Relaxed crystal structures

ScNb2Si2 (I4/mmm), relaxed in r2SCAN:
{"group": "I4/mmm", "cell": {"a": 3.938, "c": 11.534}, "sites": [["Sc", "2a", 0, 0, 0], ["Nb", "4d", 0, 0.5, 0.25], ["Si", "4e", 0, 0, 0.4006]]}

ZrTi2Si2 (I4/mmm), relaxed in r2SCAN:
{"group": "I4/mmm", "cell": {"a": 3.81, "c": 11.513}, "sites": [["Zr", "2a", 0, 0, 0], ["Ti", "4d", 0, 0.5, 0.25], ["Si", "4e", 0, 0, 0.4]]}
